Relaxed structures: Cmcm SnSe(010) on Imma SiB3(100)

4 cells of SnSe(010) on 1 of SiB3(100), with [101] along [001]; the film is strained by +4.6% and +3.3% in the plane and −1.3% along its normal. The learned potential PET-MAD placed the film on the substrate, for up to three pairs of terminations. DFT then relaxed up to 6 Å on each side of the interface, with the rest of the substrate held and the rest of the film rigid, and the same atoms of each slab alone.

The interface (144 B, 32 Se, 48 Si and 32 Sn atoms), relaxed in r2SCAN+rVV10:
256
Lattice="6.1996 0 0 0 12.5422 0 0 0 60.48" pbc="T T F"
Si 5.349 9.391 7.036
Si 0.878 3.12 7.051
B 5.392 0.054 7.52
B 5.416 6.2 7.517
B 0.81 6.325 7.525
B 0.786 12.472 7.521
B 0.09 1.461 7.909
B 0.117 4.791 7.92
B 6.113 7.732 7.91
B 6.087 11.064 7.917
B 1.468 0.83 8.815
B 4.787 1.018 8.794
Si 3.071 1.993 8.817
Si 3.091 4.279 8.84
B 4.809 5.244 8.796
B 1.488 5.439 8.826
B 4.734 7.1 8.813
B 1.415 7.292 8.796
Si 3.13 8.266 8.811
Si 3.109 10.549 8.838
B 1.392 11.515 8.797
B 4.713 11.708 8.821
B 0.035 1.424 9.743
B 6.164 7.695 9.744
B 6.149 11.119 9.749
B 0.052 4.848 9.751
B 5.236 0.046 10.259
B 5.247 6.225 10.258
B 0.963 6.318 10.26
B 0.952 12.495 10.258
Si 0.398 3.131 10.792
Si 5.808 9.403 10.793
Si 2.701 3.131 11.087
Si 3.504 9.402 11.085
B 4.063 0.028 11.521
B 4.067 6.243 11.52
B 2.137 6.299 11.522
B 2.132 12.514 11.52
B 3.08 1.409 12.067
B 3.081 4.861 12.066
B 3.12 7.68 12.066
B 3.12 11.132 12.066
B 1.681 0.869 12.983
B 4.488 0.934 12.983
Si 6.184 1.94 12.983
Si 6.184 4.332 12.983
B 4.488 5.337 12.983
B 1.681 5.402 12.983
B 4.519 7.14 12.983
B 1.712 7.205 12.983
Si 0.016 8.211 12.983
Si 0.016 10.603 12.983
B 1.712 11.608 12.983
B 4.519 11.673 12.983
B 3.084 1.414 13.909
B 3.084 4.857 13.909
B 3.116 7.685 13.909
B 3.116 11.128 13.909
B 4.062 0.02 14.446
B 2.137 6.291 14.446
B 4.062 6.251 14.446
B 2.137 12.522 14.446
Si 2.706 3.136 14.919
Si 3.494 9.407 14.919
Si 0.394 3.136 15.223
Si 5.806 9.407 15.223
B 5.237 0.02 15.696
B 0.963 6.291 15.696
B 5.237 6.251 15.696
B 0.963 12.522 15.696
B 0.016 1.414 16.233
B 0.016 4.857 16.233
B 6.184 7.685 16.233
B 6.184 11.128 16.233
B 1.419 0.869 17.159
B 4.812 0.934 17.159
Si 3.116 1.94 17.159
Si 3.116 4.332 17.159
B 4.812 5.337 17.159
B 1.419 5.402 17.159
B 4.781 7.14 17.159
B 1.388 7.205 17.159
Si 3.084 8.211 17.159
Si 3.084 10.603 17.159
B 1.388 11.608 17.159
B 4.781 11.673 17.159
B 0.016 1.414 18.085
B 0.016 4.857 18.085
B 6.184 7.685 18.085
B 6.184 11.128 18.085
B 5.237 0.02 18.622
B 0.963 6.291 18.622
B 5.237 6.251 18.622
B 0.963 12.522 18.622
Si 0.394 3.136 19.095
Si 5.806 9.407 19.095
Si 2.706 3.136 19.399
Si 3.494 9.407 19.399
B 4.062 0.02 19.872
B 2.137 6.291 19.872
B 4.062 6.251 19.872
B 2.137 12.522 19.872
B 3.084 1.414 20.409
B 3.084 4.857 20.409
B 3.116 7.685 20.409
B 3.116 11.128 20.409
B 1.681 0.869 21.335
B 4.488 0.934 21.335
Si 6.184 1.94 21.335
Si 6.184 4.332 21.335
B 4.488 5.337 21.335
B 1.681 5.402 21.335
B 4.519 7.14 21.335
B 1.712 7.205 21.335
Si 0.016 8.211 21.335
Si 0.016 10.603 21.335
B 1.712 11.608 21.335
B 4.519 11.673 21.335
B 3.084 1.414 22.261
B 3.084 4.857 22.261
B 3.116 7.685 22.261
B 3.116 11.128 22.261
B 4.062 0.02 22.798
B 2.137 6.291 22.798
B 4.062 6.251 22.798
B 2.137 12.522 22.798
Si 2.706 3.136 23.271
Si 3.494 9.407 23.271
Si 0.394 3.136 23.575
Si 5.806 9.407 23.575
B 5.237 0.02 24.049
B 0.963 6.291 24.049
B 5.237 6.251 24.049
B 0.963 12.522 24.049
B 0.016 1.414 24.585
B 0.016 4.857 24.585
B 6.184 7.685 24.585
B 6.184 11.128 24.585
B 1.419 0.869 25.511
B 4.812 0.934 25.511
Si 3.116 1.94 25.511
Si 3.116 4.332 25.511
B 4.812 5.337 25.511
B 1.419 5.402 25.511
B 4.781 7.14 25.511
B 1.388 7.205 25.511
Si 3.084 8.211 25.511
Si 3.084 10.603 25.511
B 1.388 11.608 25.511
B 4.781 11.673 25.511
B 0.018 1.413 26.428
B 0.015 4.863 26.44
B 6.18 7.692 26.425
B 6.184 11.129 26.431
B 5.238 0.025 26.973
B 0.955 6.302 26.979
B 5.229 6.255 26.974
B 0.965 12.523 26.984
Si 0.385 3.13 27.432
Si 5.837 9.409 27.436
Si 2.693 3.145 27.769
Si 3.52 9.422 27.757
B 4.079 0.035 28.241
B 4.055 6.262 28.234
B 2.113 6.322 28.253
B 2.132 12.528 28.266
B 3.083 1.425 28.789
B 3.045 4.881 28.777
B 3.126 7.701 28.765
B 3.144 11.144 28.776
B 1.68 0.869 29.746
B 4.518 0.948 29.69
Si 0.006 1.973 29.654
Si 6.158 4.343 29.705
B 1.632 5.448 29.725
B 4.471 5.35 29.683
B 4.555 7.151 29.695
B 1.699 7.25 29.714
Si 0.011 8.291 29.705
Si 0.035 10.551 29.708
B 1.723 11.604 29.733
B 4.581 11.685 29.695
B 3.107 1.448 30.623
B 3.043 4.849 30.596
B 3.164 7.734 30.581
B 3.186 11.109 30.587
B 4.03 0.032 31.12
B 3.983 6.258 31.116
B 2.231 6.343 31.153
B 2.271 12.506 31.175
Si 2.778 3.154 31.642
Si 3.204 9.422 31.604
Sn 0.269 3.182 32.196
Sn 5.296 0.657 32.884
Sn 5.149 5.66 32.964
Se 1.417 6.654 33.007
Sn 1.104 9.44 33.065
Se 1.537 12.32 33.082
Se 4.624 9.621 33.384
Se 3.35 3.86 33.779
Se 4.464 0.238 35.343
Se 4.852 6.407 35.575
Se 1.571 9.205 35.711
Se 1.058 2.85 35.929
Sn 4.31 9.101 36.072
Sn 3.802 2.816 36.243
Sn 1.308 6.49 36.204
Sn 0.807 0.331 36.465
Sn 3.01 1.167 39.021
Sn 6.11 4.303 39.021
Sn 3.01 7.438 39.021
Sn 6.11 10.574 39.021
Se 6.107 1.17 39.188
Se 3.007 4.306 39.188
Se 6.107 7.441 39.188
Se 3.007 10.577 39.188
Se 3.012 1.168 41.693
Se 6.112 4.304 41.693
Se 3.012 7.439 41.693
Se 6.112 10.575 41.693
Sn 6.108 1.172 41.862
Sn 3.008 4.308 41.862
Sn 6.108 7.443 41.862
Sn 3.008 10.579 41.862
Sn 1.461 2.735 44.813
Sn 4.56 5.871 44.813
Sn 1.461 9.006 44.813
Sn 4.56 12.142 44.813
Se 4.557 2.738 44.981
Se 1.458 5.874 44.981
Se 4.557 9.009 44.981
Se 1.458 12.145 44.981
Se 1.462 2.736 47.485
Se 4.562 5.871 47.485
Se 1.462 9.007 47.485
Se 4.562 12.143 47.485
Sn 4.558 2.74 47.654
Sn 1.458 5.875 47.654
Sn 4.558 9.011 47.654
Sn 1.458 12.147 47.654
Sn 2.973 1.118 50.691
Sn 6.072 4.254 50.691
Sn 2.973 7.389 50.691
Sn 6.072 10.525 50.691
Se 0.13 1.406 50.912
Se 3.23 4.542 50.912
Se 0.13 7.677 50.912
Se 3.23 10.813 50.912
Se 3.235 1.411 53.358
Se 0.135 4.546 53.358
Se 3.235 7.682 53.358
Se 0.135 10.817 53.358
Sn 6.105 1.109 53.582
Sn 3.005 4.244 53.582
Sn 6.105 7.38 53.582
Sn 3.005 10.515 53.582

The strained slab of Cmcm SnSe(010) alone (32 Se and 32 Sn atoms), relaxed in r2SCAN+rVV10:
64
Lattice="6.1996 0 0 0 12.5422 0 0 0 33.6" pbc="T T F"
Sn 1.338 3.144 6.599
Sn 4.433 5.995 6.587
Sn 1.337 9.415 6.601
Sn 4.431 12.264 6.586
Se 4.749 3.238 6.83
Se 1.649 5.899 6.843
Se 4.748 9.508 6.832
Se 1.648 12.17 6.843
Se 4.741 0.083 9.246
Se 4.743 6.353 9.248
Se 1.641 2.779 9.262
Se 1.642 9.05 9.264
Sn 1.321 0.017 9.515
Sn 4.433 2.858 9.498
Sn 1.323 6.288 9.515
Sn 4.433 9.128 9.5
Sn 3.151 1.268 12.5
Sn 0.052 4.403 12.5
Sn 3.151 7.539 12.5
Sn 0.052 10.675 12.5
Se 0.049 1.271 12.667
Se 3.148 4.407 12.667
Se 0.049 7.542 12.667
Se 3.148 10.678 12.667
Se 3.153 1.269 15.172
Se 0.053 4.404 15.172
Se 3.153 7.54 15.172
Se 0.053 10.675 15.172
Sn 0.049 1.273 15.341
Sn 3.149 4.408 15.341
Sn 0.049 7.544 15.341
Sn 3.149 10.679 15.341
Sn 1.602 2.836 18.292
Sn 4.701 5.971 18.292
Sn 1.602 9.107 18.292
Sn 4.701 12.242 18.292
Se 4.698 2.839 18.46
Se 1.599 5.974 18.46
Se 4.698 9.11 18.46
Se 1.599 12.245 18.46
Se 1.603 2.837 20.964
Se 4.703 5.972 20.964
Se 1.603 9.107 20.964
Se 4.703 12.243 20.964
Sn 4.699 2.84 21.133
Sn 1.599 5.976 21.133
Sn 4.699 9.111 21.133
Sn 1.599 12.247 21.133
Sn 3.114 1.219 24.169
Sn 0.014 4.354 24.169
Sn 3.114 7.49 24.169
Sn 0.014 10.626 24.169
Se 0.271 1.507 24.391
Se 3.371 4.642 24.391
Se 0.271 7.778 24.391
Se 3.371 10.913 24.391
Se 3.376 1.511 26.837
Se 0.276 4.647 26.837
Se 3.376 7.782 26.837
Se 0.276 10.918 26.837
Sn 0.046 1.209 27.061
Sn 3.146 4.345 27.061
Sn 0.046 7.48 27.061
Sn 3.146 10.616 27.061

The interface (144 B, 32 Se, 48 Si and 32 Sn atoms), relaxed in r2SCAN+rVV10:
256
Lattice="6.1996 0 0 0 12.5422 0 0 0 60.48" pbc="T T F"
Si 3.209 9.412 6.769
Si 5.437 9.404 7.305
B 0.766 0.062 7.684
B 5.363 0.109 7.738
B 0.764 6.2 7.683
B 5.361 6.152 7.738
B 6.125 7.674 8.053
B 6.126 11.131 8.055
B 0.007 1.439 8.201
B 0.007 4.824 8.199
Si 3.087 8.169 8.792
Si 3.088 10.624 8.829
B 1.453 0.928 8.994
B 4.759 1.021 9.048
Si 3.089 2.025 9.027
Si 3.087 4.229 9.031
B 4.755 5.235 9.047
B 1.454 5.333 8.994
B 4.716 7.076 9.021
B 1.397 7.182 8.954
B 1.399 11.622 8.956
B 4.718 11.726 9.021
B 6.17 7.659 9.891
B 6.172 11.147 9.895
B 0.025 1.46 9.968
B 0.023 4.801 9.965
B 0.966 6.275 10.441
B 0.968 12.529 10.443
B 5.245 0.045 10.47
B 5.244 6.218 10.468
Si 5.812 9.402 10.916
Si 0.419 3.131 11.013
Si 3.485 9.407 11.174
Si 2.733 3.134 11.288
B 4.063 0.021 11.715
B 4.062 6.246 11.714
B 2.141 6.293 11.704
B 2.143 12.517 11.704
B 3.12 7.692 12.235
B 3.121 11.119 12.24
B 3.083 1.411 12.263
B 3.082 4.859 12.264
B 1.681 0.869 13.167
B 4.488 0.934 13.167
Si 6.184 1.94 13.167
Si 6.184 4.332 13.167
B 4.488 5.337 13.167
B 1.681 5.402 13.167
B 4.519 7.14 13.167
B 1.712 7.205 13.167
Si 0.016 8.211 13.167
Si 0.016 10.603 13.167
B 1.712 11.608 13.167
B 4.519 11.673 13.167
B 3.084 1.414 14.094
B 3.084 4.857 14.094
B 3.116 7.685 14.094
B 3.116 11.128 14.094
B 4.062 0.02 14.63
B 2.137 6.291 14.63
B 4.062 6.251 14.63
B 2.137 12.522 14.63
Si 2.706 3.136 15.103
Si 3.494 9.407 15.103
Si 0.394 3.136 15.408
Si 5.806 9.407 15.408
B 5.237 0.02 15.881
B 0.963 6.291 15.881
B 5.237 6.251 15.881
B 0.963 12.522 15.881
B 0.016 1.414 16.417
B 0.016 4.857 16.417
B 6.184 7.685 16.417
B 6.184 11.128 16.417
B 1.419 0.869 17.344
B 4.812 0.934 17.344
Si 3.116 1.94 17.344
Si 3.116 4.332 17.344
B 4.812 5.337 17.344
B 1.419 5.402 17.344
B 4.781 7.14 17.344
B 1.388 7.205 17.344
Si 3.084 8.211 17.344
Si 3.084 10.603 17.344
B 1.388 11.608 17.344
B 4.781 11.673 17.344
B 0.016 1.414 18.27
B 0.016 4.857 18.27
B 6.184 7.685 18.27
B 6.184 11.128 18.27
B 5.237 0.02 18.807
B 0.963 6.291 18.807
B 5.237 6.251 18.807
B 0.963 12.522 18.807
Si 0.394 3.136 19.28
Si 5.806 9.407 19.28
Si 2.706 3.136 19.584
Si 3.494 9.407 19.584
B 4.062 0.02 20.057
B 2.137 6.291 20.057
B 4.062 6.251 20.057
B 2.137 12.522 20.057
B 3.084 1.414 20.594
B 3.084 4.857 20.594
B 3.116 7.685 20.594
B 3.116 11.128 20.594
B 1.681 0.869 21.52
B 4.488 0.934 21.52
Si 6.184 1.94 21.52
Si 6.184 4.332 21.52
B 4.488 5.337 21.52
B 1.681 5.402 21.52
B 4.519 7.14 21.52
B 1.712 7.205 21.52
Si 0.016 8.211 21.52
Si 0.016 10.603 21.52
B 1.712 11.608 21.52
B 4.519 11.673 21.52
B 3.084 1.414 22.446
B 3.084 4.857 22.446
B 3.116 7.685 22.446
B 3.116 11.128 22.446
B 4.062 0.02 22.983
B 2.137 6.291 22.983
B 4.062 6.251 22.983
B 2.137 12.522 22.983
Si 2.706 3.136 23.456
Si 3.494 9.407 23.456
Si 0.394 3.136 23.76
Si 5.806 9.407 23.76
B 5.237 0.02 24.233
B 0.963 6.291 24.233
B 5.237 6.251 24.233
B 0.963 12.522 24.233
B 0.016 1.414 24.77
B 0.016 4.857 24.77
B 6.184 7.685 24.77
B 6.184 11.128 24.77
B 1.419 0.869 25.696
B 4.812 0.934 25.696
Si 3.116 1.94 25.696
Si 3.116 4.332 25.696
B 4.812 5.337 25.696
B 1.419 5.402 25.696
B 4.781 7.14 25.696
B 1.388 7.205 25.696
Si 3.084 8.211 25.696
Si 3.084 10.603 25.696
B 1.388 11.608 25.696
B 4.781 11.673 25.696
B 0.018 1.41 26.628
B 0.019 4.858 26.632
B 6.186 7.695 26.607
B 6.181 11.119 26.6
B 5.24 0.008 27.172
B 0.972 6.306 27.15
B 5.251 6.265 27.168
B 0.966 12.505 27.157
Si 0.373 3.128 27.649
Si 5.841 9.414 27.61
Si 2.697 3.123 27.933
Si 3.532 9.405 27.957
B 2.155 6.327 28.395
B 4.09 6.278 28.442
B 2.131 12.477 28.425
B 4.077 12.531 28.461
B 3.068 1.381 28.949
B 3.096 4.874 28.902
B 3.132 7.702 28.988
B 3.128 11.101 29
B 1.663 5.419 29.798
B 1.63 0.827 29.851
B 4.476 0.922 29.921
Si 6.172 1.926 29.909
B 4.489 5.336 29.896
B 1.682 7.215 29.868
Si 6.196 8.266 29.914
Si 6.189 10.508 29.856
B 1.674 11.566 29.891
Si 6.193 4.373 29.969
B 4.534 7.141 29.957
B 4.536 11.652 29.963
B 3.015 1.429 30.744
B 3.031 4.801 30.688
B 3.091 7.63 30.829
B 3.101 11.133 30.842
B 2.158 6.242 31.256
B 3.906 6.187 31.341
B 2.158 12.514 31.296
B 3.915 0.054 31.364
Si 2.728 3.125 31.692
Si 0.429 3.136 31.974
Sn 2.993 9.364 32.216
Se 0.415 9.404 32.897
Sn 1.053 5.528 33.144
Se 4.614 0.27 33.26
Se 4.649 6.156 33.259
Sn 0.896 12.206 33.259
Sn 4.534 3.193 33.482
Se 1.983 1.729 34.678
Se 3.557 9.449 34.815
Sn 0.032 8.903 35.521
Se 0.559 11.538 35.885
Se 4.79 3.249 36.05
Se 1.639 5.758 36.049
Sn 3.238 12.047 36.05
Sn 4.204 6.007 36.428
Sn 1.226 3.181 36.799
Sn 6.161 1.286 39.294
Sn 3.062 4.421 39.294
Sn 6.161 7.557 39.294
Sn 3.062 10.692 39.294
Se 3.059 1.289 39.462
Se 6.159 4.424 39.462
Se 3.059 7.56 39.462
Se 6.159 10.695 39.462
Se 6.163 1.287 41.966
Se 3.063 4.422 41.966
Se 6.163 7.558 41.966
Se 3.063 10.693 41.966
Sn 3.059 1.29 42.135
Sn 6.159 4.426 42.135
Sn 3.059 7.562 42.135
Sn 6.159 10.697 42.135
Sn 4.612 2.853 45.086
Sn 1.512 5.989 45.086
Sn 4.612 9.125 45.086
Sn 1.512 12.26 45.086
Se 1.509 2.857 45.254
Se 4.609 5.992 45.254
Se 1.509 9.128 45.254
Se 4.609 12.263 45.254
Se 4.613 2.854 47.758
Se 1.513 5.99 47.758
Se 4.613 9.125 47.758
Se 1.513 12.261 47.758
Sn 1.509 2.858 47.927
Sn 4.609 5.994 47.927
Sn 1.509 9.129 47.927
Sn 4.609 12.265 47.927
Sn 6.123 1.237 50.964
Sn 3.024 4.372 50.964
Sn 6.123 7.508 50.964
Sn 3.024 10.643 50.964
Se 3.281 1.525 51.185
Se 0.181 4.66 51.185
Se 3.281 7.796 51.185
Se 0.181 10.931 51.185
Se 0.186 1.529 53.631
Se 3.286 4.665 53.631
Se 0.186 7.8 53.631
Se 3.286 10.936 53.631
Sn 3.057 1.227 53.855
Sn 6.156 4.363 53.855
Sn 3.057 7.498 53.855
Sn 6.156 10.634 53.855
